Relaxed crystal structures

In2Al3N5 (P63/mmc), relaxed in r2SCAN:
{"group": "P6_3/mmc", "cell": {"a": 6.008, "c": 9.335}, "sites": [["In", "4f", "1/3", "2/3", 0.0988], ["Al", "6h", 0.8176, 0.6352, 0.25], ["N", "4f", "1/3", "2/3", 0.6213], ["N", "6h", 0.1696, 0.3392, 0.25]]}

In2Al3N5 (Pna21), relaxed in r2SCAN:
{"group": "Pna2_1", "cell": {"a": 5.66, "b": 16.399, "c": 5.262}, "sites": [["In", "4a", 0.6625, 0.3021, 0], ["Al", "4a", 0.1773, 0.4035, 0.0028], ["Al", "4a", 0.6612, 0.5035, 0.0022], ["In", "4a", 0.159, 0.5971, -0.0017], ["Al", "4a", 0.6718, 0.6977, 0.0046], ["N", "4a", 0.6505, 0.291, 0.411], ["N", "4a", 0.2028, 0.4, 0.3644], ["N", "4a", 0.6472, 0.5085, 0.3656], ["N", "4a", 0.1459, 0.5869, 0.4135], ["N", "4a", 0.6915, 0.6907, 0.3609]]}

In2Al3N5 (P63mc), relaxed in r2SCAN:
{"group": "P6_3mc", "cell": {"a": 3.27, "c": 26.78}, "sites": [["In", "2b", "1/3", "2/3", 0], ["N", "2b", "1/3", "2/3", 0.0802], ["In", "2b", "2/3", "1/3", 0.1132], ["N", "2b", "2/3", "1/3", 0.1952], ["Al", "2b", "1/3", "2/3", 0.2156], ["N", "2b", "1/3", "2/3", 0.2859], ["Al", "2b", "2/3", "1/3", 0.3067], ["N", "2b", "2/3", "1/3", 0.3769], ["Al", "2b", "1/3", "2/3", 0.3977], ["N", "2b", "1/3", "2/3", 0.4674]]}

In2Al3N5 (C2), relaxed in r2SCAN:
{"group": "C2", "cell": {"a": 10.353, "b": 4.627, "c": 7.241, "beta": 135.18}, "sites": [["In", "4c", 0.2014, 0, 0.7954], ["Al", "4c", 0.393, 0.0014, 0.5955], ["Al", "2a", 0, -0.0019, 0], ["N", "2b", 0, 0.3103, 0.5], ["N", "4c", 0.1876, 0.225, 0.3057], ["N", "4c", 0.4281, 0.2519, 0.1218]]}

In2Al3N5 (P21), relaxed in r2SCAN:
{"group": "P2_1", "cell": {"a": 5.627, "b": 5.294, "c": 8.681, "beta": 108.91}, "sites": [["In", "2a", 0.7609, 0.0005, 0.6941], ["In", "2a", 0.3608, 0, 0.8987], ["Al", "2a", 0.977, 0.0037, 0.106], ["Al", "2a", 0.5796, 0.0031, 0.3066], ["Al", "2a", 0.1579, 0.0002, 0.4924], ["N", "2a", 0.7562, 0.4144, 0.699], ["N", "2a", 0.3407, 0.4087, 0.8806], ["N", "2a", 0.9834, 0.3566, 0.0809], ["N", "2a", 0.6026, 0.3584, 0.3244], ["N", "2a", 0.1587, 0.3599, 0.5177]]}

In2Al3N5 (P21), relaxed in r2SCAN:
{"group": "P2_1", "cell": {"a": 5.659, "b": 5.261, "c": 16.398, "beta": 89.88}, "sites": [["In", "2a", 0.9125, 0, 0.8466], ["In", "2a", 0.411, -0.0003, 0.951], ["Al", "2a", 0.9233, 0.0046, 0.0521], ["Al", "2a", 0.4225, 0.0047, 0.1552], ["In", "2a", 0.909, -0.0015, 0.2568], ["Al", "2a", 0.4103, 0.0021, 0.3494], ["Al", "2a", 0.9256, 0.0019, 0.4509], ["In", "2a", 0.4104, -0.0019, 0.5517], ["Al", "2a", 0.9116, 0.002, 0.6448], ["Al", "2a", 0.4273, 0.003, 0.7449], ["N", "2a", 0.9001, 0.4118, 0.8548], ["N", "2a", 0.3984, 0.4095, 0.9379], ["N", "2a", 0.9425, 0.3589, 0.0414], ["N", "2a", 0.4421, 0.3615, 0.1608], ["N", "2a", 0.896, 0.4144, 0.2647], ["N", "2a", 0.3965, 0.3652, 0.343], ["N", "2a", 0.9518, 0.3646, 0.4512], ["N", "2a", 0.3982, 0.4144, 0.5601], ["N", "2a", 0.8978, 0.3651, 0.6374], ["N", "2a", 0.4529, 0.3647, 0.7472]]}

In2Al3N5 (P21), relaxed in r2SCAN:
{"group": "P2_1", "cell": {"a": 5.66, "b": 5.261, "c": 32.798, "beta": 89.88}, "sites": [["In", "2a", 0.9138, 0, 0.8208], ["In", "2a", 0.4124, -0.0001, 0.8727], ["Al", "2a", 0.9249, 0.0047, 0.9235], ["Al", "2a", 0.4244, 0.0051, 0.9745], ["In", "2a", 0.9111, 0, 0.0255], ["In", "2a", 0.4102, -0.0004, 0.0775], ["Al", "2a", 0.922, 0.0048, 0.1284], ["Al", "2a", 0.4211, 0.0047, 0.18], ["In", "2a", 0.9077, -0.0015, 0.2308], ["Al", "2a", 0.409, 0.0021, 0.2772], ["Al", "2a", 0.9242, 0.0018, 0.3279], ["In", "2a", 0.4091, -0.0021, 0.3786], ["Al", "2a", 0.91, 0.0018, 0.425], ["Al", "2a", 0.4254, 0.0018, 0.4756], ["In", "2a", 0.9104, -0.0021, 0.5262], ["Al", "2a", 0.4114, 0.0018, 0.5725], ["Al", "2a", 0.9268, 0.0017, 0.6231], ["In", "2a", 0.4116, -0.002, 0.6735], ["Al", "2a", 0.9129, 0.002, 0.72], ["Al", "2a", 0.4287, 0.003, 0.7699], ["N", "2a", 0.9015, 0.4117, 0.825], ["N", "2a", 0.3999, 0.41, 0.8667], ["N", "2a", 0.9436, 0.3594, 0.9185], ["N", "2a", 0.4428, 0.3603, 0.9786], ["N", "2a", 0.8975, 0.4109, 0.03], ["N", "2a", 0.3968, 0.41, 0.0719], ["N", "2a", 0.9408, 0.3592, 0.1232], ["N", "2a", 0.4405, 0.3613, 0.183], ["N", "2a", 0.8947, 0.4144, 0.2348], ["N", "2a", 0.3951, 0.3651, 0.274], ["N", "2a", 0.9504, 0.3645, 0.328], ["N", "2a", 0.397, 0.4146, 0.3823], ["N", "2a", 0.8966, 0.3647, 0.421], ["N", "2a", 0.4519, 0.3644, 0.4755], ["N", "2a", 0.8987, 0.4147, 0.5298], ["N", "2a", 0.3981, 0.3647, 0.5685], ["N", "2a", 0.9533, 0.3645, 0.6231], ["N", "2a", 0.3998, 0.4145, 0.6775], ["N", "2a", 0.8993, 0.3651, 0.7162], ["N", "2a", 0.4543, 0.3646, 0.7711]]}

In2Al3N5 (P21), relaxed in r2SCAN:
{"group": "P2_1", "cell": {"a": 9.814, "b": 5.264, "c": 14.277, "beta": 96.46}, "sites": [["In", "2a", 0.656, 0.0013, 0.9319], ["In", "2a", 0.9901, 0.0001, 0.9334], ["Al", "2a", 0.3164, 0.0059, 0.9308], ["In", "2a", 0.5283, 0, 0.1408], ["Al", "2a", 0.8558, 0.005, 0.1375], ["Al", "2a", 0.1921, 0.0042, 0.1377], ["Al", "2a", 0.391, 0.0002, 0.3314], ["Al", "2a", 0.7199, -0.0002, 0.3381], ["In", "2a", 0.0655, -0.003, 0.3371], ["Al", "2a", 0.252, -0.0005, 0.5347], ["In", "2a", 0.5934, -0.0042, 0.5342], ["Al", "2a", 0.9216, 0, 0.5289], ["In", "2a", 0.1261, -0.0021, 0.7285], ["Al", "2a", 0.4536, 0, 0.7277], ["Al", "2a", 0.7796, 0.0013, 0.7315], ["N", "2a", 0.668, 0.4129, 0.9393], ["N", "2a", 0.9852, 0.4085, 0.9175], ["N", "2a", 0.3029, 0.3614, 0.9274], ["N", "2a", 0.5414, 0.4133, 0.1418], ["N", "2a", 0.8412, 0.3586, 0.1304], ["N", "2a", 0.1894, 0.3598, 0.148], ["N", "2a", 0.3903, 0.3631, 0.3218], ["N", "2a", 0.705, 0.3621, 0.343], ["N", "2a", 0.0772, 0.4138, 0.342], ["N", "2a", 0.2388, 0.3622, 0.5395], ["N", "2a", 0.6074, 0.4119, 0.5401], ["N", "2a", 0.9195, 0.3634, 0.518], ["N", "2a", 0.1361, 0.4118, 0.7342], ["N", "2a", 0.4511, 0.3627, 0.7156], ["N", "2a", 0.7686, 0.3633, 0.7393]]}

In2Al3N5 (Cmc21), relaxed in r2SCAN:
{"group": "Cmc2_1", "cell": {"a": 16.356, "b": 5.672, "c": 5.266}, "sites": [["In", "8b", 0.1045, 0.824, 0], ["Al", "4a", 0, 0.3409, 0.0072], ["Al", "8b", 0.2027, 0.3357, -0.0009], ["N", "8b", 0.1004, 0.8034, 0.4134], ["N", "4a", 0, 0.3583, 0.3625], ["N", "8b", 0.2127, 0.355, 0.3612]]}
